Relaxed structures from a DFT study of interstitial H near the interface of amorphous HfO2 on amorphous InGaZn4O7

They can include metastable forms and reference structures, such as a clean host or a free molecule. Learned potentials proposed many of the starting structures, and made any amorphous part.

A periodic cell (Ga11HHf40In11O157Zn44, net moment 1 μB), relaxed in r2SCAN:
264
Lattice="11 0 0 0 11 0 0 0 26.5684" pbc="T T T"
O 4.398 8.567 0.074
O 10.94 7.106 0.545
O 2.959 6.425 0.62
In 1.452 2.534 0.839
O 6.735 8.978 0.948
O 9.7 9.49 0.879
Zn 7.331 7.132 1.141
Zn 0.105 10.81 1.065
O 1.883 9.981 1.21
O 6.157 5.581 1.306
Zn 5.875 1.789 1.449
Zn 2.872 8.359 1.4
O 1.252 4.491 1.456
O 5.147 10.977 1.512
In 7.973 10.502 1.619
O 10.827 1.583 2.01
Zn 4.405 6.007 1.985
Zn 3.289 0.055 2.108
Zn 10.152 7.913 2.19
O 7.766 1.45 2.303
O 2.598 1.85 2.455
O 5.339 3.286 2.513
Zn 5.507 9.147 2.564
O 8.867 4.136 2.659
Zn 6.891 4.372 2.701
Ga 9.266 2.373 2.778
O 8.406 7.268 2.787
O 4.185 7.808 2.841
Zn 1.437 5.185 3.21
O 3.422 5.422 3.599
O 0.09 6.53 3.629
O 7.025 9.966 3.593
Zn 0.955 1.852 3.711
In 3.71 3.219 3.735
O 10.251 9.195 3.893
O 3.966 10.576 3.961
In 9.018 5.72 4.123
Zn 5.762 0.262 4.375
O 1.687 3.538 4.413
O 9.937 1.89 4.506
O 2.167 8.373 4.538
Zn 8.204 8.731 4.505
O 7.061 4.894 4.608
Ga 3.575 7.038 4.615
Zn 10.136 10.954 4.725
Ga 0.385 7.971 4.76
O 5.02 2.077 5.007
O 1.26 0.311 5.075
Ga 2.729 10.041 5.155
Zn 6.365 3.373 5.49
O 8.262 7.205 5.672
O 5.048 7.407 5.658
Zn 1.042 4.704 5.904
O 10.044 4.975 5.851
Zn 9.558 3.081 6.108
Zn 6.508 6.159 6.091
O 8.876 10.372 6.087
O 2.391 6.114 6.228
O 5.991 10.86 6.368
Ga 1.179 1.364 6.631
O 0.09 7.944 6.568
O 7.764 2.423 6.72
Zn 5.359 8.992 6.72
Zn 4.671 1.331 6.76
Ga 7.681 0.505 6.918
O 0.461 3.014 6.914
O 5.348 4.519 6.875
O 3.286 9.493 6.866
In 9.463 6.58 7.325
O 2.848 1.134 7.385
Zn 10.199 9.575 7.364
Zn 3.697 5.3 7.47
Zn 1.986 7.68 7.537
O 0.078 0.323 7.691
O 7.639 5.525 7.964
O 6.348 8.346 8.32
In 6.594 3.654 8.412
O 5.223 2.029 8.504
Ga 2.669 10.472 8.454
O 7.7 0.276 8.735
Zn 0.642 3.896 8.708
O 10.7 5.589 8.733
O 9.408 8.401 8.75
O 3.476 6.909 8.827
O 1.455 9.109 8.829
O 2.606 4.156 8.873
Zn 3.317 2.369 9.206
Ga 0.238 0.939 9.43
Zn 4.636 8.365 9.405
Zn 5.758 0.538 9.595
In 6.738 6.459 9.591
O 4.199 10.259 9.584
O 2.043 0.79 9.823
O 10.672 2.612 9.809
In 7.71 9.348 9.782
O 5.34 4.905 10.039
In 10.947 8.95 10.304
Zn 8.273 1.365 10.415
O 7.37 3.127 10.418
In 3.285 5.522 10.433
O 10.11 10.895 10.388
Ga 10.285 5.923 10.466
O 6.047 8.009 10.83
O 8.431 6.132 10.885
O 4.063 2.11 11.053
O 0.536 7.122 11.094
O 6.91 10.996 11.089
Zn 5.571 3.364 11.355
O 8.936 8.879 11.501
In 3.339 10.997 11.517
Zn 8.414 4.276 11.636
O 10.413 4.562 11.734
Zn 10.761 2.635 11.762
O 1.6 9.808 11.936
O 2.272 4.615 12.075
O 3.715 6.883 12.121
Zn 2.071 7.962 12.168
Zn 9.406 10.637 12.239
O 9.082 1.61 12.301
Zn 2.727 2.691 12.379
Zn 8.308 7.391 12.536
Ga 5.179 7.957 12.524
O 4.713 9.74 12.594
Zn 6.384 10.785 12.931
O 1.012 1.829 12.973
Zn 0.575 5.464 13.058
O 5.149 4.014 13.177
O 6.541 7.052 13.416
O 3.707 0.936 13.479
O 8.188 4.121 13.578
Zn 3.496 5.15 13.586
Zn 1.052 10.869 13.673
O 6.539 1.616 13.795
O 1.386 7.14 13.785
Ga 8.266 2.284 13.861
O 9.536 6.683 13.9
O 10.209 9.99 13.88
Zn 6.486 5.109 13.952
Zn 10.743 8.139 14.323
O 7.155 9.606 14.298
O 2.95 3.225 14.38
O 10.935 4.292 14.648
Zn 4.08 10.265 14.599
Hf 4.797 2.241 14.664
O 4.507 8.235 14.771
O 2.171 9.748 14.905
Hf 1.132 2.703 14.958
O 9.297 1.538 15.195
Hf 9.273 5.265 15.338
O 3.116 5.771 15.429
Hf 2.576 7.725 15.421
Hf 8.742 10.347 15.366
Hf 6.505 7.862 15.516
O 0.963 0.89 15.638
O 7.255 5.904 15.605
O 4.77 0.705 16.037
O 5.095 3.763 16.055
O 8.461 8.361 16.12
O 8.185 3.765 16.247
O 0.638 7.948 16.172
O 7.538 0.463 16.574
O 10.242 10.009 16.62
O 1.838 3.323 16.792
Hf 1.303 10.275 16.857
O 5.386 6.563 17.027
O 5.879 9.111 17.018
Hf 3.395 4.637 17.091
Hf 8.724 2.075 17.241
O 9.774 6.035 17.15
O 2.89 8.763 17.213
Hf 6.593 4.716 17.358
Hf 10.077 8.049 17.457
Hf 5.843 0.082 17.664
O 1.982 0.671 18.084
O 10.24 3.512 18.075
Hf 4.482 7.933 18.182
O 10.164 1.028 18.294
O 2.974 6.212 18.323
O 7.258 2.873 18.378
Hf 0.916 2.268 18.453
O 4.885 4.271 18.515
O 0.296 9.409 18.663
O 7.641 5.754 18.807
O 8.735 8.669 18.927
O 7.518 0.315 19.047
O 4.739 9.88 18.975
O 5.057 1.497 19.208
O 2.323 3.764 19.179
Hf 9.56 5.106 19.184
O 0.293 6.857 19.33
Hf 9.384 10.599 19.583
O 5.642 7.439 19.84
Hf 4.089 3.191 20.034
Hf 1.845 5.673 20.062
Hf 7.665 7.71 20.329
Hf 7.272 1.965 20.364
O 8.681 3.638 20.445
Hf 1.064 8.756 20.372
O 0.72 1.948 20.468
H 6.297 4.445 20.468
O 2.753 7.545 20.642
O 2.403 10.293 20.591
Hf 4.351 10.967 20.555
O 10.991 4.649 20.682
O 9.041 1.157 20.875
O 5.974 3.666 20.956
O 8.987 6.406 20.955
O 10.896 10.334 21.069
O 3.365 1.662 21.244
O 3.513 4.899 21.194
O 8.368 9.54 21.291
O 6.149 0.551 21.426
Hf 10.175 2.767 21.504
Hf 4.693 7.414 21.676
Hf 1.605 0.681 21.893
O 4.71 9.47 21.909
O 10.975 7.985 22.063
O 6.715 8.03 22.18
O 1.384 5.907 22.318
O 5.775 5.889 22.517
Hf 10.198 5.91 22.509
O 7.556 2.503 22.689
Hf 6.579 10.079 22.741
O 10.828 1.136 22.919
O 1.637 3.156 22.879
Hf 9.899 9.88 22.865
Hf 2.86 4.584 23.119
O 1.644 9.713 23.068
O 10.249 3.94 23.162
Hf 6.521 4.134 23.154
O 3.59 7.303 23.369
O 8.265 5.491 23.502
Hf 1.557 7.692 23.461
O 4.592 3.458 23.593
O 8.285 10.898 23.565
O 2.323 0.962 23.849
O 8.874 8.251 23.764
Hf 7.13 7.127 24.105
O 5.717 0.56 24.224
Hf 0.511 2.404 24.5
O 10.947 6.709 24.471
O 6.087 8.901 24.512
Hf 7.707 1.498 24.672
O 2.441 5.649 24.81
O 10.762 9.702 24.774
Hf 4.045 1.859 24.855
Zn 9.161 4.133 24.926
O 9.52 2.082 25.061
O 7.214 3.595 25.063
O 5.612 6.023 25.149
Hf 1.842 10.383 25.118
O 2.116 8.337 25.307
Hf 3.921 7.09 25.451
O 2.397 2.925 25.553
O 10.994 4.088 25.71
Hf 9.855 8.113 25.663
O 3.68 0.022 25.778
O 8.159 7.076 25.925
O 0.79 0.905 26.058
Hf 5.561 10.164 26.091
O 7.29 0.364 26.317
O 5.127 2.574 26.346
Zn 5.903 4.383 26.345
Hf 1.089 5.648 26.385

A periodic cell (Ga11HHf40In11O157Zn44, charge -1), relaxed in r2SCAN:
264
Lattice="11 0 0 0 11 0 0 0 26.5684" pbc="T T T"
O 4.345 8.647 0.174
O 2.939 6.521 0.63
O 10.989 7.18 0.636
In 1.495 2.53 0.843
O 6.756 8.995 0.911
O 9.689 9.542 0.928
Zn 0.161 10.807 1.035
Zn 7.33 7.135 1.143
O 6.153 5.578 1.331
Zn 5.9 1.81 1.386
O 1.337 4.5 1.445
Zn 2.801 8.383 1.436
O 1.801 9.963 1.64
In 7.954 10.544 1.6
O 5.15 10.997 1.587
Zn 4.391 6.055 1.937
O 10.874 1.601 2.022
Zn 3.303 0.052 2.189
Zn 10.173 7.971 2.222
O 7.8 1.452 2.374
O 2.639 1.872 2.473
Zn 5.522 9.141 2.506
O 5.439 3.229 2.597
O 8.916 4.135 2.675
Zn 6.939 4.385 2.68
Ga 9.315 2.369 2.775
O 8.428 7.266 2.806
O 4.221 7.814 2.882
Zn 1.478 5.17 3.198
O 3.462 5.42 3.598
O 7.044 9.94 3.589
Zn 1 1.837 3.713
In 3.754 3.223 3.721
O 0.125 6.48 3.693
O 10.268 9.155 3.946
O 3.995 10.584 4.042
In 9.063 5.708 4.129
Zn 5.8 0.246 4.358
O 1.733 3.524 4.434
O 9.979 1.871 4.514
Zn 8.207 8.679 4.462
O 7.112 4.881 4.617
Ga 3.638 7.045 4.59
O 2.198 8.338 4.599
Zn 10.154 10.935 4.719
Ga 0.417 7.935 4.791
O 5.035 2.055 5.026
O 1.28 0.289 5.093
Ga 2.742 10.017 5.178
Zn 6.384 3.35 5.436
O 8.295 7.192 5.689
O 5.062 7.366 5.715
Zn 1.054 4.675 5.904
O 10.056 4.945 5.88
Zn 9.577 3.05 6.098
Zn 6.552 6.137 6.093
O 8.913 10.389 6.11
O 2.386 6.074 6.254
O 6.027 10.829 6.375
Ga 1.199 1.329 6.648
O 0.108 7.92 6.598
Zn 4.687 1.278 6.749
O 7.785 2.406 6.718
Zn 5.389 8.972 6.741
O 5.391 4.494 6.849
Ga 7.699 0.489 6.943
O 0.47 2.97 6.916
O 3.308 9.474 6.891
In 9.491 6.554 7.344
O 2.871 1.113 7.408
Zn 3.744 5.28 7.413
Zn 10.195 9.548 7.374
Zn 2.012 7.642 7.542
O 0.141 0.257 7.717
O 7.664 5.508 7.974
O 6.382 8.32 8.34
In 6.633 3.629 8.378
O 5.278 1.999 8.466
Ga 2.684 10.426 8.471
Zn 0.662 3.862 8.702
O 10.733 5.561 8.75
O 7.747 0.251 8.753
O 2.634 4.106 8.815
O 3.535 6.875 8.792
O 9.426 8.369 8.764
O 1.501 9.042 8.866
Zn 3.344 2.324 9.182
Zn 4.671 8.324 9.441
Ga 0.268 0.887 9.453
Zn 5.76 0.552 9.634
In 6.774 6.439 9.615
O 4.232 10.217 9.581
O 2.067 0.722 9.84
O 10.709 2.567 9.795
In 7.731 9.327 9.814
O 5.382 4.863 9.983
In 10.98 8.896 10.325
O 7.429 3.084 10.366
In 3.312 5.47 10.352
O 10.158 10.841 10.419
Zn 8.308 1.306 10.459
Ga 10.326 5.889 10.492
O 8.471 6.097 10.876
O 6.074 7.98 10.858
O 4.129 2.026 10.975
O 0.581 7.08 11.112
O 6.916 10.957 11.085
Zn 5.623 3.283 11.266
O 8.973 8.848 11.512
In 3.372 10.919 11.506
Zn 8.436 4.244 11.628
O 10.453 4.516 11.728
Zn 10.797 2.597 11.752
O 2.342 4.496 11.98
O 3.748 6.861 12.016
O 1.646 9.723 11.984
O 9.139 1.536 12.313
Zn 2.072 7.873 12.295
Zn 9.517 10.574 12.31
Zn 2.79 2.61 12.417
Zn 8.334 7.369 12.566
Ga 5.193 7.912 12.603
O 4.763 9.714 12.628
O 1.051 1.81 12.938
Zn 6.488 10.694 12.951
O 5.151 3.884 13.052
Zn 0.608 5.345 13.114
Zn 3.623 5.186 13.297
O 3.663 0.926 13.369
O 6.575 6.945 13.381
O 8.175 4.052 13.525
O 6.652 1.522 13.78
Zn 1.193 10.634 13.76
Ga 8.366 2.239 13.901
O 9.585 6.639 13.871
O 1.469 6.954 13.878
O 10.279 9.872 13.94
Zn 6.45 4.973 13.98
O 7.306 9.512 14.254
Zn 10.842 8.013 14.404
Hf 4.851 2.131 14.542
O 2.912 3.097 14.647
O 10.933 4.214 14.624
Zn 4.118 10.123 14.64
O 4.603 8.129 14.74
Hf 0.953 2.462 14.95
O 2.31 9.467 14.987
O 3.501 5.649 15.094
O 9.578 1.636 15.191
Hf 9.293 5.23 15.326
O 1.109 0.602 15.517
Hf 6.567 7.811 15.494
Hf 8.855 10.201 15.459
O 7.266 5.853 15.552
Hf 2.658 7.42 15.653
O 5.259 3.641 15.832
O 4.789 0.637 15.918
O 8.186 3.73 16.165
O 0.689 7.893 16.21
O 8.546 8.299 16.165
O 7.654 0.494 16.471
Hf 3.285 4.272 16.555
O 1.607 3.1 16.777
O 10.336 9.945 16.764
O 6.045 9.249 16.947
Hf 1.413 10.132 16.928
O 5.501 6.687 17
O 9.779 5.992 17.088
Hf 8.756 2.114 17.209
Hf 6.533 4.703 17.283
O 2.381 5.934 17.324
O 3.027 8.656 17.31
Hf 5.912 0.218 17.613
Hf 10.19 7.935 17.574
O 1.881 0.654 18.117
O 10.178 3.489 18.106
O 7.121 2.764 18.201
O 4.621 4.261 18.193
Hf 4.772 8.141 18.169
O 10.111 1.012 18.33
Hf 0.842 2.281 18.571
O 7.637 5.621 18.636
O 0.568 9.175 18.717
O 4.757 10.076 18.905
O 7.437 0.27 19.017
H 3.831 6.626 19.037
O 8.855 8.695 19.014
O 5.064 1.592 19.185
O 2.159 3.84 19.209
Hf 9.497 5.082 19.208
O 0.21 6.592 19.17
Hf 2.116 5.891 19.376
Hf 9.295 10.678 19.626
O 5.784 7.657 19.884
Hf 4.097 3.347 19.963
Hf 7.083 2.034 20.258
O 8.475 3.589 20.328
Hf 4.307 0.094 20.539
Hf 7.707 7.886 20.473
O 0.454 2.05 20.573
Hf 1.083 8.922 20.584
O 2.599 7.599 20.727
O 2.359 10.464 20.671
O 8.831 1.154 20.891
O 10.625 4.607 20.927
O 8.881 6.423 20.913
O 5.799 3.498 21.047
O 3.252 1.827 21.063
O 3.451 5.071 21.087
O 10.778 10.439 21.094
O 8.285 9.625 21.387
O 6.061 0.621 21.478
Hf 9.81 2.792 21.642
Hf 4.609 7.408 21.624
O 4.676 9.499 21.82
Hf 1.522 0.917 21.879
O 10.838 7.975 22.11
O 6.652 8.062 22.29
Hf 10.15 5.878 22.435
O 1.242 5.889 22.503
O 5.654 5.924 22.567
O 7.781 2.616 22.723
Hf 6.482 10.125 22.782
O 1.62 3.115 22.924
Hf 6.415 4.128 22.945
Hf 2.769 4.654 23.003
O 1.427 9.709 22.975
Hf 9.873 9.958 22.954
O 10.785 1.134 23.081
O 10.186 3.927 23.339
O 3.533 7.399 23.339
O 8.191 5.557 23.434
Hf 1.465 7.676 23.489
O 4.526 3.52 23.601
O 8.211 10.959 23.623
O 2.552 0.881 23.686
O 8.786 8.368 23.905
Hf 7.088 7.143 24.149
O 5.652 0.632 24.27
Hf 0.36 2.561 24.565
O 10.945 6.782 24.628
O 5.944 8.944 24.566
Hf 7.669 1.584 24.697
Hf 3.996 1.938 24.847
O 2.47 5.704 24.823
O 10.74 9.744 24.848
Hf 1.804 10.472 24.941
O 7.091 3.652 24.984
Zn 9.014 4.268 24.972
O 5.576 6.162 25.249
O 9.432 2.139 25.251
O 2.141 8.487 25.272
Hf 3.893 7.224 25.428
O 2.286 2.943 25.52
Hf 9.826 8.142 25.725
O 10.878 4.193 25.814
O 3.583 0.098 25.86
O 0.798 0.913 26.044
O 8.19 6.978 25.963
Hf 5.469 10.237 26.112
Zn 5.833 4.452 26.279
O 7.166 0.501 26.393
O 5.013 2.67 26.403
Hf 1.077 5.705 26.38

A periodic cell (Ga11HHf40In11O157Zn44, charge -1), relaxed in r2SCAN:
264
Lattice="11 0 0 0 11 0 0 0 26.5684" pbc="T T T"
O 4.383 8.574 0.096
O 10.909 7.078 0.542
O 2.933 6.427 0.668
In 1.449 2.492 0.868
O 6.745 8.944 0.923
O 9.695 9.461 0.863
Zn 7.322 7.088 1.129
Zn 0.103 10.775 1.084
O 1.889 9.964 1.212
O 6.159 5.529 1.297
Zn 5.87 1.771 1.458
O 1.242 4.452 1.485
Zn 2.875 8.347 1.459
O 5.158 10.953 1.492
In 7.972 10.478 1.607
O 10.828 1.547 2.024
Zn 4.418 5.969 1.994
Zn 3.306 0.035 2.113
Zn 10.141 7.892 2.191
O 7.77 1.43 2.28
O 2.603 1.818 2.477
O 5.338 3.255 2.533
Zn 5.522 9.12 2.551
O 8.871 4.112 2.655
Zn 6.893 4.34 2.701
Ga 9.265 2.348 2.782
O 8.395 7.241 2.777
O 4.212 7.775 2.85
Zn 1.441 5.163 3.234
O 3.427 5.394 3.604
O 0.09 6.514 3.622
O 7.032 9.947 3.58
Zn 0.955 1.828 3.729
In 3.714 3.191 3.761
O 10.255 9.174 3.879
O 3.98 10.545 3.958
In 9.02 5.697 4.119
Zn 5.772 0.24 4.383
O 1.688 3.514 4.427
O 9.935 1.869 4.509
O 2.178 8.351 4.52
Zn 8.205 8.71 4.502
O 7.065 4.871 4.607
Ga 3.583 7.006 4.628
Zn 10.14 10.931 4.721
Ga 0.394 7.954 4.752
O 5.03 2.05 5.02
O 1.264 0.282 5.079
Ga 2.739 10.015 5.154
Zn 6.375 3.352 5.5
O 8.274 7.185 5.666
O 5.061 7.38 5.66
O 10.056 4.957 5.849
Zn 1.052 4.684 5.917
Zn 9.567 3.063 6.114
Zn 6.521 6.134 6.099
O 8.883 10.343 6.083
O 2.407 6.097 6.225
O 6.002 10.835 6.373
Ga 1.19 1.343 6.634
O 0.109 7.932 6.564
O 7.776 2.399 6.726
Zn 5.371 8.967 6.712
Zn 4.686 1.312 6.776
Ga 7.693 0.482 6.915
O 0.468 2.992 6.925
O 5.362 4.499 6.892
O 3.29 9.463 6.867
In 9.479 6.562 7.319
O 2.859 1.107 7.387
Zn 10.212 9.558 7.358
Zn 3.706 5.277 7.476
Zn 2.002 7.668 7.537
O 0.091 0.302 7.699
O 7.663 5.502 7.962
O 6.363 8.322 8.313
In 6.624 3.622 8.415
O 5.229 2.011 8.524
Ga 2.686 10.456 8.458
O 7.715 0.257 8.737
Zn 0.653 3.882 8.713
O 10.729 5.586 8.734
O 3.486 6.89 8.83
O 9.428 8.388 8.752
O 1.48 9.091 8.849
O 2.616 4.14 8.889
Zn 3.334 2.358 9.221
Ga 0.256 0.932 9.432
Zn 4.646 8.35 9.382
Zn 5.781 0.515 9.596
In 6.744 6.436 9.581
O 4.215 10.245 9.595
O 2.061 0.784 9.833
O 10.678 2.6 9.82
In 7.721 9.329 9.773
O 5.352 4.895 10.094
In 10.954 8.939 10.297
Zn 8.299 1.354 10.409
O 7.378 3.106 10.441
In 3.298 5.51 10.444
O 10.132 10.892 10.401
Ga 10.303 5.919 10.462
O 6.058 8.007 10.82
O 8.447 6.125 10.885
O 4.069 2.11 11.088
O 0.547 7.117 11.118
O 6.934 10.991 11.104
Zn 5.581 3.354 11.388
O 8.952 8.876 11.501
In 3.358 10.999 11.522
Zn 8.445 4.258 11.614
O 10.436 4.555 11.731
Zn 10.783 2.623 11.77
O 1.625 9.816 11.97
O 2.295 4.612 12.115
O 3.73 6.872 12.162
Zn 2.09 7.964 12.167
Zn 9.405 10.633 12.237
O 9.101 1.605 12.32
Zn 2.742 2.692 12.411
Zn 8.325 7.384 12.514
Ga 5.194 7.964 12.491
O 4.719 9.742 12.625
Zn 6.391 10.802 12.937
O 1.03 1.838 13.004
Zn 0.611 5.463 13.036
O 5.165 4.009 13.26
O 6.552 7.076 13.412
O 3.744 0.953 13.516
O 8.225 4.125 13.573
Zn 3.512 5.164 13.616
Zn 1.061 10.87 13.681
O 6.552 1.627 13.833
O 1.398 7.145 13.795
Ga 8.282 2.287 13.866
Zn 6.542 5.141 13.881
O 9.544 6.694 13.893
O 10.212 9.998 13.889
Zn 10.75 8.149 14.306
O 7.141 9.614 14.313
O 2.969 3.231 14.442
O 10.966 4.297 14.641
Zn 4.091 10.261 14.614
Hf 4.803 2.237 14.705
O 4.499 8.226 14.818
O 2.182 9.761 14.932
Hf 1.141 2.702 14.988
O 9.309 1.547 15.212
Hf 9.311 5.267 15.309
Hf 2.564 7.738 15.428
Hf 8.738 10.356 15.362
O 3.088 5.765 15.488
Hf 6.507 7.866 15.506
O 0.96 0.885 15.65
O 7.273 5.899 15.581
O 4.765 0.698 16.062
O 8.459 8.36 16.108
O 8.22 3.773 16.242
O 0.626 7.984 16.168
O 5.053 3.711 16.261
O 7.528 0.474 16.558
O 10.214 10.024 16.642
O 1.814 3.337 16.834
Hf 1.277 10.277 16.873
O 5.418 6.562 17.027
O 5.887 9.117 17.017
Hf 3.366 4.632 17.12
O 9.813 6.03 17.116
O 2.873 8.751 17.242
Hf 8.73 2.066 17.251
Hf 6.673 4.741 17.312
Hf 10.053 8.045 17.448
Hf 5.851 0.08 17.674
O 1.952 0.669 18.108
O 10.255 3.508 18.075
Hf 4.49 7.946 18.162
O 10.155 1.028 18.32
O 7.227 2.878 18.337
O 3.014 6.193 18.377
Hf 0.912 2.272 18.521
O 4.984 4.474 18.708
O 7.691 5.811 18.748
O 0.273 9.379 18.666
O 8.701 8.648 18.914
O 7.495 0.323 19.019
O 4.783 9.847 19.004
O 5.001 1.506 19.206
O 2.381 3.74 19.225
Hf 9.592 5.103 19.187
H 5.016 5.302 19.221
O 0.294 6.811 19.337
Hf 9.348 10.582 19.587
O 5.575 7.297 19.829
Hf 1.841 5.633 20.122
Hf 4.121 3.096 20.221
Hf 7.639 7.636 20.291
Hf 7.225 1.999 20.352
O 8.665 3.629 20.391
Hf 1.041 8.725 20.375
O 0.678 1.949 20.527
O 2.381 10.268 20.579
Hf 4.337 10.907 20.584
O 10.977 4.62 20.707
O 2.714 7.527 20.684
O 8.998 1.114 20.856
O 8.986 6.387 20.941
O 5.87 3.388 21.129
O 10.873 10.311 21.074
O 3.553 4.942 21.226
O 3.35 1.596 21.318
O 8.344 9.492 21.279
O 6.152 0.484 21.405
Hf 10.061 2.724 21.556
Hf 4.666 7.349 21.699
Hf 1.558 0.636 21.912
O 4.685 9.411 21.916
O 6.688 7.967 22.135
O 10.951 7.96 22.061
O 1.378 5.889 22.333
Hf 10.19 5.881 22.514
O 5.748 5.859 22.62
O 7.803 2.504 22.653
Hf 6.598 10.02 22.714
O 10.81 1.125 22.942
Hf 9.875 9.829 22.866
O 1.704 3.192 22.954
Hf 6.525 4.043 23.005
O 1.636 9.695 23.059
O 10.279 3.923 23.187
Hf 2.907 4.629 23.179
O 3.556 7.227 23.387
O 8.259 5.459 23.452
Hf 1.531 7.682 23.468
O 8.277 10.865 23.55
O 4.598 3.453 23.632
O 8.826 8.227 23.763
O 2.288 0.949 23.86
Hf 7.088 7.056 24.1
O 5.725 0.566 24.205
Hf 0.526 2.405 24.513
O 10.924 6.695 24.459
O 6.078 8.872 24.486
Hf 7.729 1.471 24.664
O 10.753 9.65 24.755
Hf 4.046 1.847 24.859
Zn 9.134 4.1 24.906
O 2.418 5.624 24.874
O 7.178 3.548 24.981
O 9.526 2.063 25.092
Hf 1.832 10.373 25.131
O 5.578 6.06 25.227
O 2.104 8.329 25.304
Hf 3.882 7.09 25.499
O 2.395 2.884 25.602
O 10.974 4.072 25.727
Hf 9.822 8.076 25.658
O 3.684 10.993 25.752
O 8.15 6.994 25.906
O 0.775 0.872 26.068
Hf 5.568 10.14 26.071
O 7.307 0.322 26.294
Zn 5.904 4.359 26.293
O 5.125 2.547 26.355
Hf 1.065 5.611 26.43
